Relaxed structures from a DFT study of a regular Si-N bond near the interface of Si3N4 on the polar faces of GaN

They can include metastable forms and reference structures, such as a clean host or a free molecule. Learned potentials proposed many of the starting structures, and made any amorphous part.

A reaction's end (Ga75H23N146OSi50), relaxed in r2SCAN:
295
Lattice="11.4786 0 0 -0.4415 11.4701 0 -0.2932 -0.2245 23.9293" pbc="T T T"
H 7.258 10.278 0.021
N 10.165 1.231 0.442
N 0.044 6.629 0.542
N 9.192 4.4 0.686
N 1.69 0.431 0.839
N 6.997 1.958 0.8
N 3.846 2.707 0.841
N 0.772 3.566 0.838
N 6.141 4.971 0.776
N 10.543 9.634 0.783
N 4.304 11.076 0.776
N 8.315 7.349 0.932
N 5.281 8.061 0.942
N 2.167 8.848 0.864
N 3.064 5.759 0.95
N 7.424 10.396 1.009
Ga 8.742 2.494 1.251
Ga 10.142 7.838 1.349
Ga 9.237 10.969 1.315
Ga 6.532 0.262 1.441
Ga 0.406 1.675 1.357
Ga 5.698 3.164 1.414
Ga 10.957 4.872 1.421
Ga 1.775 7.032 1.412
Ga 0.849 10.179 1.383
Ga 3.38 0.89 1.451
Ga 2.585 4.053 1.492
Ga 7.856 5.555 1.466
Ga 4.783 6.251 1.475
Ga 3.925 9.321 1.5
Ga 7.008 8.608 1.564
N 0.359 1.738 3.336
N 8.801 2.5 3.27
N 10.973 4.828 3.342
N 10.112 7.842 3.313
N 9.225 10.934 3.296
N 6.537 0.189 3.398
N 3.479 0.941 3.404
N 5.658 3.253 3.375
N 2.573 3.989 3.427
N 7.881 5.544 3.386
N 4.822 6.304 3.424
N 1.694 7.082 3.38
N 3.915 9.359 3.424
N 0.819 10.12 3.362
N 7.011 8.608 3.47
Ga 1.686 0.446 3.987
Ga 10.096 1.232 3.991
Ga 7.018 1.987 3.959
Ga 3.908 2.723 4.037
Ga 0.803 3.501 4.006
Ga 9.216 4.261 3.985
Ga 6.114 5.016 4.037
Ga 3.026 5.795 4.003
Ga -0.054 6.596 4.028
Ga 8.357 7.331 4.021
Ga 2.126 8.863 4.029
Ga 10.536 9.644 3.976
Ga 7.461 10.423 4.007
Ga 5.237 8.083 4.068
Ga 4.349 11.152 4.058
N 7.011 1.982 5.931
N 9.219 4.27 5.936
N 10.531 9.644 5.936
N 1.69 0.454 5.961
N 10.096 1.22 5.955
N 3.906 2.737 5.985
N 0.811 3.506 5.96
N 6.121 5.025 5.974
N 3.024 5.799 5.961
N -0.065 6.578 5.971
N 8.347 7.34 5.962
N 5.231 8.092 6
N 2.132 8.873 5.977
N 7.457 10.411 5.959
N 4.346 11.157 6.002
Ga 6.563 0.205 6.6
Ga 3.448 0.96 6.625
Ga 0.382 1.726 6.626
Ga 8.766 2.488 6.587
Ga 5.678 3.236 6.598
Ga 2.579 4.017 6.607
Ga 10.982 4.784 6.597
Ga 7.89 5.549 6.569
Ga 4.788 6.295 6.605
Ga 1.714 7.083 6.599
Ga 10.105 7.876 6.605
Ga 7.008 8.622 6.579
Ga 3.897 9.368 6.615
Ga 0.81 10.149 6.622
Ga 9.219 10.908 6.61
N 8.761 2.494 8.539
N 5.669 3.233 8.548
N 10.994 4.788 8.547
N 7.883 5.563 8.504
N 1.719 7.087 8.539
N 6.999 8.626 8.521
N 6.549 0.192 8.561
N 3.447 0.965 8.579
N 0.391 1.725 8.598
N 2.579 4.015 8.563
N 4.791 6.286 8.55
N 10.111 7.904 8.553
N 3.894 9.355 8.553
N 0.818 10.148 8.593
N 9.216 10.908 8.57
Ga 9.207 4.298 9.13
Ga -0.052 6.599 9.139
Ga 8.337 7.353 9.121
Ga 5.236 8.081 9.14
Ga 10.088 1.226 9.196
Ga 6.996 1.976 9.19
Ga 3.899 2.747 9.219
Ga 0.835 3.511 9.245
Ga 6.131 5.015 9.158
Ga 3.015 5.798 9.2
Ga 2.135 8.858 9.223
Ga 7.446 10.396 9.187
Ga 4.32 11.14 9.176
Ga 1.709 0.441 9.286
Ga 10.547 9.679 9.284
N 8.345 7.377 11.034
N 10.064 1.242 11.135
N 9.198 4.34 11.052
N 6.142 4.984 11.108
N 3.005 5.801 11.144
N -0.059 6.634 11.057
N 5.246 8.046 11.075
N 4.277 11.094 11.111
N 6.994 1.96 11.157
N 3.897 2.756 11.173
N 0.828 3.526 11.241
N 2.146 8.832 11.178
N 7.431 10.394 11.155
N 1.719 0.429 11.268
N 10.555 9.743 11.315
Ga 6.477 0.154 11.712
Ga 8.775 2.564 11.697
Ga 10.961 4.867 11.652
Ga 7.871 5.623 11.714
Ga 4.797 6.251 11.702
Ga 10.092 7.898 11.727
Ga 6.999 8.587 11.699
Ga 3.933 9.282 11.748
Ga 5.669 3.218 11.775
Ga 1.676 7.05 11.814
Ga 3.492 0.964 11.864
Ga 0.351 1.71 11.854
Ga 2.603 4.051 11.922
Ga 9.127 11 11.868
Ga 0.929 10.104 12.007
H 3.773 1.123 13.447
H 0.204 1.517 13.391
N 6.1 -0.011 13.542
N 8.946 2.95 13.547
N 10.791 5.2 13.582
N 8.08 5.776 13.629
N 5.01 6.1 13.598
N 9.995 7.822 13.624
N 6.982 8.281 13.588
N 1.4 7.127 13.735
N 4.058 8.68 13.738
N 2.949 4.272 13.795
N 9.024 -0.009 13.928
N 5.577 3.133 13.862
H -0.017 4.536 14.001
N 1.567 9.816 13.951
H 6.548 3.381 14.086
Si 9.147 4.572 14.078
Si 8.399 7.42 14.143
H 4.264 9.617 14.119
Si 5.495 7.608 14.189
Si -0.221 6.837 14.258
H 0.441 2.657 14.444
Si 4.554 4.646 14.351
Si 2.382 8.336 14.474
H 9.322 10.964 14.479
Si 5.591 1.323 14.566
Si 6.957 11.17 14.611
Si 8.831 1.711 14.705
N 0.546 3.396 15.146
Si 0.892 10.6 15.242
N 7.251 1.37 15.27
Si 2.171 3.899 15.261
N 1.519 0.807 15.499
N 9.197 4.324 15.744
N 10.668 10.644 15.669
N 3.363 2.735 15.845
N 8.467 7.858 15.848
N 4.653 0.454 15.898
N 10.091 1.831 15.905
N 5.694 7.645 15.9
N 6.587 10.17 15.919
N -0.395 6.784 16.005
N 4.706 4.828 16.081
Si 10.607 3.454 16.166
N 2.802 8.04 16.161
Si -0.105 0.803 16.275
Si 3.018 1.173 16.277
H 9.039 5.114 16.357
N 1.947 5.25 16.389
Si 7.038 8.586 16.434
Si 9.801 7.581 16.891
Si 4.374 7.925 16.891
N 1.288 10.03 16.882
Si 5.272 10.863 16.91
Si 4.535 3.338 16.977
H 6.419 2.058 17.052
Si 0.491 5.744 17.137
Si 3.443 5.388 17.192
Si -0.363 10.195 17.289
N 4.249 9.575 17.519
N 11.068 4.204 17.606
Si 2.512 9.171 17.586
N 5.695 2.358 17.711
H 6.801 6.042 17.834
N 2.594 1.351 17.926
N 10.304 8.913 17.931
N -0.143 0.313 17.997
N 9.387 6.43 18.081
N 4.061 6.693 18.086
N 7.095 8.768 18.145
N 6.861 0.12 18.16
N 3.494 4 18.196
H 2.053 0.609 18.343
H 8.746 2.127 18.638
N 0.589 6.738 18.569
Si 7.917 5.985 18.79
Si 2.671 2.729 18.938
Si 7.377 10.361 18.871
Si 10.054 3.881 19.042
Si 5.92 1.271 19.14
N 9.642 2.2 19.115
N 8.35 4.418 19.325
N 2.095 8.853 19.314
Si 10.367 0.683 19.415
Si 10.553 6.51 19.368
N 8.981 10.673 19.496
Si 10.105 9.296 19.634
Si 6.507 8.128 19.709
Si 4.294 6.281 19.802
N 4.981 -0.055 19.934
Si 1.584 7.274 19.898
N 1.286 3.03 19.955
N 3.795 2.306 20.141
N 10.914 4.973 20.072
N 5.429 4.901 20.162
N 7.491 6.855 20.244
N 4.896 7.932 20.24
N 2.561 5.881 20.259
N 9.879 7.773 20.303
N 6.646 9.756 20.309
N 6.392 2.469 20.36
Si 7.122 4.022 20.435
N 2.137 0.325 20.498
Si 1.105 4.651 20.601
N -0.03 9.886 20.587
Si 1.715 10.07 20.567
Si 3.776 0.731 20.797
Si 4.892 3.371 20.756
Si 4.785 9.741 20.79
N 10.991 0.936 21.132
Si 1.131 1.603 21.051
H -0.391 10.695 21.11
N 0.667 7.356 21.511
Si 8.686 7.373 21.468
H 0.14 8.228 21.481
N 3.143 9.911 21.639
Si 7.26 10.097 21.912
H 2.964 6.785 21.962
N 8.368 0.288 22.145
N 7.388 4.258 22.172
N 0.787 4.839 22.32
N 8.205 8.749 22.318
N 4.527 3.65 22.42
N 9.545 6.026 22.363
N 5.532 10.152 22.392
H 7.569 0.827 22.501
N 4.085 0.938 22.474
Si 9.811 1.257 22.498
N 1.686 2.307 22.533
N 10.143 3.034 22.523
H 5.629 6.118 22.562
Si -0.168 6.243 22.64
Si 8.983 4.387 22.836
O 3.344 7.046 22.809
Si 5.823 4.717 22.95
Si 3.441 2.406 23.045
Si 0.395 3.355 23.045
Si 4.053 10.82 22.952
H 3.073 6.293 23.399
H 10.179 9.392 23.691
H 7.96 7.273 23.85
H 4.941 7.829 23.848
H 1.986 8.553 23.776

A reaction's end (Ga75H23N146OSi50), relaxed in r2SCAN:
295
Lattice="11.4786 0 0 -0.4415 11.4701 0 -0.2932 -0.2245 23.9293" pbc="T T T"
H 7.223 10.33 0.019
N 10.152 1.235 0.44
N 0.034 6.634 0.54
N 9.174 4.419 0.678
N 6.112 5.055 0.742
N 1.687 0.507 0.781
N 6.981 1.987 0.803
N 3.859 2.732 0.85
N 0.744 3.565 0.839
N 2.161 8.883 0.825
N 10.543 9.664 0.768
N 4.297 11.102 0.784
N 3.031 5.793 0.883
N 8.323 7.39 0.945
N 5.257 8.11 0.925
N 7.406 10.426 1.008
Ga 8.723 2.524 1.24
Ga 10.142 7.864 1.342
Ga 0.843 10.226 1.347
Ga 9.217 10.982 1.314
Ga 0.358 1.7 1.405
Ga 5.732 3.259 1.385
Ga 10.929 4.895 1.419
Ga 7.825 5.593 1.435
Ga 4.746 6.291 1.416
Ga 1.767 7.054 1.376
Ga 6.524 0.298 1.454
Ga 3.391 0.92 1.466
Ga 2.571 4.098 1.46
Ga 3.916 9.351 1.503
Ga 6.993 8.632 1.554
N 8.795 2.52 3.264
N 10.964 4.848 3.338
N 10.112 7.869 3.307
N 0.816 10.161 3.326
N 9.215 10.953 3.293
N 6.527 0.215 3.405
N 3.466 0.966 3.401
N 0.349 1.751 3.351
N 5.657 3.289 3.358
N 2.563 4.014 3.401
N 7.874 5.568 3.371
N 4.801 6.335 3.395
N 1.685 7.113 3.355
N 3.902 9.385 3.419
N 6.998 8.63 3.463
Ga 1.681 0.468 4.004
Ga 10.076 1.25 3.998
Ga 7.007 2.019 3.952
Ga 3.907 2.758 4.019
Ga 0.798 3.529 4.002
Ga 9.202 4.286 3.976
Ga 6.101 5.055 4.017
Ga 3.018 5.823 3.982
Ga -0.058 6.619 4.017
Ga 8.351 7.352 4.007
Ga 2.113 8.887 4.015
Ga 10.533 9.668 3.964
Ga 7.45 10.441 4.006
Ga 5.224 8.099 4.057
Ga 4.341 11.174 4.059
N 7.004 2.001 5.926
N 9.212 4.287 5.93
N 3.015 5.817 5.947
N 10.531 9.663 5.926
N 1.686 0.47 5.965
N 10.089 1.236 5.957
N 3.901 2.756 5.971
N 0.806 3.522 5.953
N 6.113 5.048 5.961
N -0.069 6.594 5.962
N 8.342 7.359 5.952
N 5.223 8.11 5.992
N 2.123 8.892 5.964
N 7.452 10.428 5.958
N 4.339 11.175 6
Ga 6.559 0.223 6.597
Ga 3.446 0.982 6.624
Ga 0.375 1.744 6.627
Ga 8.758 2.506 6.584
Ga 5.672 3.259 6.588
Ga 2.575 4.035 6.599
Ga 10.975 4.801 6.59
Ga 7.883 5.567 6.56
Ga 4.78 6.312 6.597
Ga 1.709 7.099 6.591
Ga 10.101 7.892 6.596
Ga 7.001 8.636 6.574
Ga 3.89 9.384 6.609
Ga 0.805 10.163 6.625
Ga 9.214 10.921 6.608
N 8.757 2.504 8.536
N 5.665 3.245 8.54
N 10.992 4.798 8.541
N 7.88 5.574 8.498
N 4.786 6.296 8.544
N 1.716 7.098 8.533
N 10.109 7.914 8.547
N 6.995 8.634 8.518
N 3.89 9.365 8.549
N 6.546 0.202 8.558
N 3.444 0.977 8.577
N 0.388 1.735 8.597
N 2.576 4.026 8.557
N 0.816 10.157 8.594
N 9.214 10.916 8.568
Ga 9.204 4.308 9.126
Ga -0.055 6.609 9.136
Ga 8.334 7.362 9.119
Ga 5.233 8.09 9.139
Ga 10.084 1.234 9.194
Ga 6.991 1.987 9.186
Ga 3.897 2.76 9.218
Ga 0.833 3.522 9.242
Ga 6.128 5.026 9.154
Ga 3.012 5.808 9.198
Ga 2.134 8.866 9.224
Ga 7.443 10.403 9.185
Ga 4.317 11.148 9.174
Ga 1.707 0.45 9.286
Ga 10.545 9.687 9.286
N 9.198 4.341 11.05
N 8.346 7.379 11.034
N 10.064 1.244 11.133
N 6.143 4.987 11.105
N 3.005 5.804 11.143
N -0.058 6.637 11.055
N 5.246 8.049 11.076
N 4.276 11.096 11.11
N 6.993 1.963 11.154
N 3.897 2.761 11.172
N 0.829 3.529 11.239
N 2.147 8.835 11.18
N 7.43 10.395 11.153
N 1.72 0.43 11.268
N 10.556 9.745 11.318
Ga 6.477 0.156 11.71
Ga 8.774 2.565 11.695
Ga 10.961 4.869 11.65
Ga 7.872 5.624 11.714
Ga 4.798 6.252 11.705
Ga 10.093 7.899 11.732
Ga 6.999 8.587 11.704
Ga 5.669 3.221 11.776
Ga 1.676 7.052 11.816
Ga 3.934 9.284 11.754
Ga 3.493 0.968 11.863
Ga 0.351 1.713 11.853
Ga 2.604 4.055 11.927
Ga 9.127 11.001 11.867
Ga 0.931 10.104 12.013
H 3.777 1.121 13.445
H 0.209 1.515 13.389
N 6.102 -0.019 13.539
N 8.947 2.941 13.548
N 10.796 5.191 13.582
N 8.084 5.766 13.63
N 5.014 6.092 13.6
N 10.001 7.811 13.628
N 6.985 8.271 13.592
N 1.405 7.115 13.739
N 4.062 8.67 13.746
N 2.954 4.266 13.801
N 9.027 -0.02 13.927
N 5.58 3.125 13.864
H -0.011 4.526 13.998
N 1.574 9.802 13.961
H 6.552 3.371 14.089
Si 9.153 4.562 14.08
Si 8.404 7.409 14.147
H 4.264 9.607 14.131
Si 5.497 7.598 14.197
Si -0.215 6.825 14.263
H 0.455 2.648 14.443
Si 4.559 4.64 14.358
Si 2.389 8.319 14.486
H 9.324 10.951 14.475
Si 5.591 1.311 14.567
Si 6.958 11.157 14.61
Si 8.834 1.7 14.706
N 0.556 3.387 15.146
N 7.254 1.355 15.271
Si 2.18 3.892 15.27
Si 0.899 10.58 15.255
N 1.521 0.788 15.514
N 9.21 4.313 15.746
N 10.673 10.623 15.675
N 3.368 2.719 15.846
N 4.65 0.431 15.895
N 10.098 1.817 15.903
N 5.694 7.625 15.908
N 8.472 7.841 15.853
N 6.586 10.149 15.912
N -0.383 6.768 16.011
N 4.71 4.816 16.091
Si 10.619 3.44 16.166
N 2.808 8.013 16.175
Si -0.104 0.783 16.278
Si 3.022 1.159 16.284
H 9.049 5.098 16.364
N 1.962 5.232 16.408
Si 7.04 8.567 16.436
Si 9.807 7.561 16.896
Si 4.381 7.893 16.917
N 1.292 10.007 16.897
Si 5.268 10.835 16.906
H 6.418 2.027 17.044
Si 4.543 3.321 16.974
Si 0.505 5.731 17.149
Si 3.455 5.373 17.223
Si -0.362 10.173 17.296
N 4.249 9.553 17.527
N 11.085 4.18 17.609
Si 2.515 9.141 17.599
N 5.692 2.326 17.701
H 6.808 6.023 17.83
N 2.601 1.333 17.939
N 10.306 8.891 17.938
N -0.143 0.293 18.001
N 9.398 6.408 18.082
N 4.068 6.673 18.129
N 7.088 8.747 18.144
N 6.853 0.089 18.157
N 3.51 3.972 18.204
H 2.047 0.592 18.339
H 8.745 2.12 18.619
N 0.599 6.725 18.584
Si 7.922 5.963 18.79
Si 7.369 10.333 18.871
Si 2.704 2.706 18.955
Si 10.06 3.861 19.035
Si 5.918 1.239 19.131
N 9.638 2.177 19.105
N 8.366 4.394 19.301
N 2.109 8.82 19.335
Si 10.34 0.65 19.398
Si 10.563 6.481 19.369
N 8.975 10.638 19.489
Si 10.109 9.261 19.643
Si 6.507 8.107 19.711
N 4.973 -0.092 19.947
Si 4.298 6.253 19.886
Si 1.606 7.235 19.93
N 1.329 2.997 20.012
N 10.936 4.941 20.072
N 3.83 2.286 20.151
N 5.458 4.884 20.192
N 7.51 6.85 20.232
N 6.424 2.421 20.331
N 2.549 5.815 20.256
N 9.908 7.737 20.32
N 4.9 7.925 20.254
N 6.643 9.739 20.313
Si 7.179 3.963 20.446
N 2.14 0.291 20.508
Si 1.13 4.637 20.607
N -0.025 9.858 20.596
Si 1.721 10.029 20.581
Si 3.778 0.717 20.794
Si 4.953 3.338 20.767
Si 4.788 9.706 20.801
Si 1.087 1.548 20.995
N 10.96 0.905 21.116
H -0.395 10.659 21.119
Si 8.691 7.352 21.476
H 0.166 8.187 21.525
N 0.717 7.328 21.563
N 3.137 9.861 21.679
Si 7.27 10.08 21.91
N 8.348 0.282 22.137
N 7.396 4.199 22.132
N 0.795 4.778 22.328
N 8.253 8.764 22.302
H 7.537 0.834 22.439
N 4.644 3.608 22.424
N 9.556 6.007 22.362
N 5.537 10.13 22.403
N 4.067 0.904 22.481
Si 9.776 1.248 22.491
N 10.105 3.015 22.517
N 1.575 2.145 22.598
Si -0.16 6.208 22.649
O 4.437 6.151 22.617
Si 8.937 4.382 22.817
H 3.566 5.775 22.825
H 6.602 6.325 22.788
Si 5.752 5.077 22.872
Si 4.06 10.79 22.963
Si 3.661 2.422 23.081
Si 0.303 3.338 23.055
H 1.496 1.311 23.268
H 1.946 8.636 23.734
H 10.147 9.41 23.678
H 4.972 7.846 23.83
H 7.94 7.275 23.861

A reaction's end (Ga75H23N146OSi50), relaxed in r2SCAN:
295
Lattice="11.4786 0 0 -0.4415 11.4701 0 -0.2932 -0.2245 23.9293" pbc="T T T"
H 7.359 10.334 0.038
N 0.072 6.644 0.547
N 10.181 1.27 0.571
N 9.225 4.447 0.695
N 7.055 1.994 0.829
N 0.785 3.56 0.842
N 6.23 5.035 0.8
N 3.109 5.769 0.823
N 2.209 8.881 0.836
N 10.59 9.687 0.798
N 4.344 11.107 0.811
N 1.751 0.516 0.875
N 8.366 7.407 0.942
N 5.306 8.096 0.907
N 4.031 2.731 0.984
N 7.464 10.427 1.036
Ga 8.813 2.508 1.266
Ga 1.833 7.035 1.347
Ga 10.994 4.891 1.429
Ga 4.802 6.273 1.416
Ga 10.194 7.884 1.356
Ga 0.895 10.231 1.388
Ga 9.271 11.024 1.363
Ga 6.583 0.299 1.466
Ga 3.457 0.931 1.515
Ga 0.39 1.707 1.462
Ga 5.844 3.233 1.524
Ga 2.627 4.073 1.454
Ga 7.932 5.617 1.499
Ga 3.962 9.352 1.511
Ga 7.041 8.643 1.571
N 8.837 2.53 3.31
N 1.739 7.103 3.338
N 10.157 7.874 3.32
N 9.258 10.953 3.343
N 6.575 0.218 3.422
N 0.401 1.756 3.409
N 2.611 4.017 3.406
N 11.011 4.849 3.353
N 7.929 5.584 3.413
N 4.852 6.331 3.387
N 3.949 9.382 3.426
N 0.861 10.155 3.36
N 3.517 0.966 3.451
N 5.727 3.294 3.451
N 7.04 8.631 3.476
Ga 1.728 0.468 4.031
Ga 10.121 1.256 4.029
Ga 7.071 2.009 4.007
Ga 3.95 2.761 4.046
Ga 0.848 3.535 4.023
Ga 9.254 4.287 4.007
Ga 3.063 5.82 3.988
Ga -0.008 6.62 4.017
Ga 8.401 7.368 4.034
Ga 2.159 8.877 4.02
Ga 10.576 9.671 3.99
Ga 7.494 10.443 4.028
Ga 6.156 5.071 4.055
Ga 5.267 8.097 4.065
Ga 4.391 11.172 4.08
N 10.566 9.663 5.949
N 1.722 0.469 5.992
N 10.123 1.237 5.988
N 7.041 1.996 5.968
N 3.934 2.76 5.995
N 0.843 3.527 5.974
N 9.248 4.291 5.958
N 6.149 5.056 5.989
N 3.052 5.817 5.952
N -0.034 6.597 5.965
N 8.378 7.365 5.972
N 5.256 8.107 5.998
N 2.158 8.887 5.97
N 7.483 10.426 5.978
N 4.375 11.171 6.019
Ga 6.59 0.217 6.621
Ga 3.481 0.981 6.638
Ga 0.41 1.746 6.642
Ga 8.795 2.508 6.611
Ga 5.705 3.261 6.605
Ga 2.608 4.038 6.616
Ga 11.012 4.805 6.603
Ga 7.919 5.574 6.579
Ga 4.81 6.316 6.613
Ga 1.742 7.098 6.597
Ga 10.138 7.894 6.611
Ga 7.032 8.637 6.588
Ga 3.922 9.381 6.618
Ga 0.841 10.161 6.638
Ga 9.246 10.921 6.624
N 7.9 5.577 8.512
N 1.736 7.095 8.538
N 7.013 8.634 8.528
N 6.565 0.199 8.576
N 3.467 0.977 8.59
N 0.41 1.736 8.613
N 8.778 2.505 8.558
N 5.686 3.246 8.554
N 2.598 4.027 8.57
N 11.014 4.799 8.552
N 4.805 6.297 8.556
N 10.13 7.914 8.558
N 3.91 9.363 8.555
N 0.838 10.157 8.605
N 9.234 10.914 8.582
Ga 9.225 4.311 9.131
Ga -0.035 6.609 9.144
Ga 8.353 7.365 9.127
Ga 5.25 8.089 9.147
Ga 10.105 1.232 9.204
Ga 7.007 1.985 9.197
Ga 3.918 2.76 9.228
Ga 6.147 5.026 9.162
Ga 3.03 5.808 9.206
Ga 2.154 8.863 9.226
Ga 7.461 10.402 9.196
Ga 4.335 11.146 9.183
Ga 1.729 0.451 9.294
Ga 0.853 3.522 9.251
Ga 10.565 9.687 9.294
N 9.205 4.345 11.049
N 8.351 7.383 11.039
N 10.07 1.242 11.14
N 6.15 4.985 11.11
N 3.011 5.802 11.149
N -0.054 6.637 11.061
N 5.25 8.045 11.08
N 4.28 11.092 11.117
N 6.993 1.957 11.161
N 3.906 2.761 11.182
N 0.835 3.529 11.246
N 2.155 8.829 11.176
N 7.434 10.392 11.158
N 1.732 0.433 11.28
N 10.564 9.747 11.323
Ga 6.481 0.15 11.719
Ga 8.774 2.566 11.679
Ga 10.965 4.868 11.651
Ga 7.878 5.627 11.711
Ga 4.804 6.247 11.706
Ga 10.097 7.902 11.734
Ga 6.999 8.588 11.705
Ga 5.679 3.222 11.787
Ga 1.68 7.049 11.814
Ga 3.936 9.279 11.755
Ga 3.506 0.968 11.866
Ga 0.356 1.713 11.855
Ga 2.61 4.054 11.929
Ga 9.127 10.999 11.872
Ga 0.942 10.101 12.005
H 0.199 1.516 13.389
N 6.077 -0.04 13.544
H 3.823 1.142 13.457
N 8.9 2.95 13.525
N 10.777 5.189 13.577
N 8.069 5.773 13.627
N 5.011 6.082 13.6
N 9.986 7.813 13.627
N 6.968 8.274 13.591
N 1.391 7.112 13.732
N 4.056 8.655 13.739
N 2.951 4.264 13.8
N 8.991 -0.026 13.91
N 5.571 3.126 13.871
N 1.608 9.8 13.927
H -0.028 4.528 13.996
H 6.543 3.362 14.105
Si 9.128 4.562 14.068
Si 8.386 7.414 14.14
H 4.258 9.592 14.121
Si 5.483 7.591 14.189
Si -0.231 6.823 14.252
H 0.453 2.66 14.408
Si 4.553 4.635 14.364
H 9.303 10.954 14.449
Si 2.384 8.31 14.472
Si 5.551 1.301 14.553
Si 6.932 11.149 14.618
Si 8.795 1.699 14.667
N 0.549 3.386 15.123
Si 0.925 10.579 15.208
N 7.225 1.351 15.264
Si 2.168 3.894 15.261
N 1.53 0.789 15.469
N 10.688 10.602 15.557
N 9.182 4.298 15.733
N 10.095 1.815 15.804
N 8.437 7.844 15.845
N 4.617 0.436 15.897
N 3.347 2.726 15.856
N 5.655 7.622 15.899
N 6.556 10.149 15.93
N -0.404 6.765 15.994
Si 10.604 3.43 16.13
N 4.69 4.818 16.101
Si -0.118 0.771 16.155
N 2.779 8.017 16.166
Si 2.997 1.167 16.292
H 9.04 5.093 16.343
N 1.941 5.242 16.387
Si 6.996 8.555 16.436
Si 9.785 7.559 16.862
Si 4.346 7.907 16.907
N 1.273 10.021 16.867
Si 5.219 10.842 16.907
Si 4.507 3.328 16.992
H 6.359 2.017 17.056
Si 0.485 5.731 17.132
Si 3.423 5.377 17.212
Si -0.396 10.173 17.201
N 4.204 9.558 17.534
N 11.064 4.193 17.566
Si 2.473 9.145 17.597
N 5.655 2.34 17.725
H 6.765 6.056 17.813
N -0.211 0.296 17.853
N 10.301 8.888 17.872
N 2.569 1.345 17.952
N 9.365 6.418 18.053
N 4.026 6.685 18.115
N 6.986 8.711 18.147
N 6.767 0.088 18.162
H 8.588 2.243 18.241
N 3.459 3.984 18.211
H 2.019 0.596 18.344
N 0.58 6.709 18.582
N 9.458 2.21 18.764
Si 7.883 6.012 18.765
Si 7.274 10.306 18.835
Si 9.972 3.869 18.938
Si 2.668 2.714 18.988
Si 10.142 0.681 19.109
Si 5.883 1.264 19.162
N 8.31 4.444 19.282
Si 10.528 6.476 19.343
N 2.068 8.828 19.341
N 8.886 10.614 19.317
Si 10.064 9.28 19.562
Si 6.445 8.104 19.742
Si 4.242 6.256 19.84
Si 1.572 7.235 19.94
N 4.923 -0.031 20.001
N 1.282 2.974 20.045
N 10.855 4.915 20.021
N 3.8 2.33 20.195
N 5.407 4.904 20.164
N 7.477 6.86 20.236
N 6.426 2.474 20.346
N 2.521 5.82 20.291
N 9.878 7.758 20.27
N 4.845 7.909 20.308
N 6.594 9.747 20.318
Si 7.131 4.045 20.42
N 2.073 0.318 20.531
N -0.091 9.891 20.541
Si 1.026 4.609 20.601
Si 1.667 10.052 20.579
N 10.723 0.952 20.689
Si 4.95 3.362 20.771
Si 4.755 9.761 20.822
Si 3.701 0.765 20.856
Si 0.841 1.47 20.868
H -0.49 10.735 20.959
Si 8.687 7.373 21.451
H 0.101 8.181 21.502
N 0.677 7.339 21.553
N 3.105 9.912 21.694
Si 7.275 10.107 21.91
N 7.421 4.376 22.133
N 8.492 0.226 22.213
N 0.659 4.756 22.303
N 8.192 8.737 22.3
Si 9.996 1.266 22.377
N 9.55 6.063 22.369
N 5.526 10.178 22.412
N 3.997 0.948 22.545
N 10.003 3.064 22.492
N 4.846 3.607 22.471
N 0.48 1.568 22.599
H 5.563 6.175 22.602
H 7.771 0.767 22.707
Si -0.181 6.223 22.659
O 2.386 3.17 22.756
H 2.506 4.14 22.75
Si 8.976 4.425 22.832
Si 5.948 4.797 22.975
Si 4.053 10.834 22.991
Si 0.233 3.252 23.051
Si 3.834 2.486 23.213
H 1.073 1.001 23.273
H 1.982 8.664 23.743
H 10.207 9.454 23.707
H 5.053 7.934 23.816
H 8.017 7.326 23.858
